Relaxed point defects in SbTe3Cs9 (Pm-3m)

Each is one defect in a periodic cell, named by the atoms that it adds and removes. Nearby atoms may have rearranged, and its site needn't be the most stable one. Unless it was free, the lattice is the bulk crystal's, which may come from another functional.

One Cs vacancy (Cs44Sb5Te15, net moment 1 μB), relaxed in r2SCAN+rVV10:
64
Lattice="8.9232 -8.9232 0 8.9232 8.9232 -8.9232 -8.9232 17.8464 17.8464" pbc="T T T"
Cs 15.631 2.156 -6.837
Cs 11.079 6.708 -6.837
Cs 6.832 6.832 -6.687
Te 13.339 0.023 -4.458
Te 8.946 4.416 -4.458
Cs 4.453 4.453 -4.43
Cs 13.424 4.501 -4.343
Cs 6.809 6.809 -2.178
Cs 6.794 -2.129 -2.149
Cs 11.025 -2.114 -2.125
Cs 6.809 2.102 -2.125
Cs 11.041 2.118 -2.094
Cs 11.02 6.754 -2.113
Cs 6.754 11.02 -2.113
Te 4.475 4.475 -0.211
Sb 8.923 8.923 0
Te 4.462 13.385 0
Sb 0.035 0.035 0.062
Sb 8.896 -0.027 0.092
Cs 6.72 -2.203 2.075
Cs 11.092 6.826 2.113
Cs 2.124 11.047 2.115
Cs 6.826 11.092 2.113
Cs 6.805 15.728 2.094
Cs 6.691 6.691 2.24
Cs 11.037 11.037 2.178
Cs 2.248 2.248 2.272
Cs 6.67 2.237 2.278
Cs 2.237 6.67 2.278
Cs 4.422 13.346 4.343
Te 4.432 -0.225 4.465
Te -0.225 4.432 4.465
Te 4.491 9.149 4.459
Te 0.225 13.415 4.459
Te 8.9 13.431 4.458
Te 4.508 17.824 4.458
Cs 6.686 2.253 6.645
Cs 2.253 6.686 6.645
Cs 2.232 2.232 6.683
Cs 6.675 6.675 6.651
Cs 2.091 19.938 6.687
Cs -2.124 6.799 6.808
Cs 2.203 11.126 6.848
Cs 6.767 11.138 6.837
Cs 2.215 15.69 6.837
Cs 6.771 15.694 6.855
Sb 0.027 8.95 8.832
Sb -0.035 17.812 8.861
Te 4.448 4.448 9.134
Te 4.499 13.422 9.099
Cs 2.114 6.821 11.048
Cs -2.102 11.038 11.048
Cs 2.153 19.999 10.991
Cs 2.129 11.053 11.072
Cs -2.129 15.717 11.057
Cs 2.105 15.735 11.092
Cs -2.111 19.951 11.092
Cs -4.453 13.393 13.354
Te 0 13.385 13.385
Te -4.462 17.846 13.385
Cs -2.105 11.034 15.678
Cs 2.129 11.052 15.713
Cs -6.812 15.742 15.678
Te -4.499 13.348 17.671
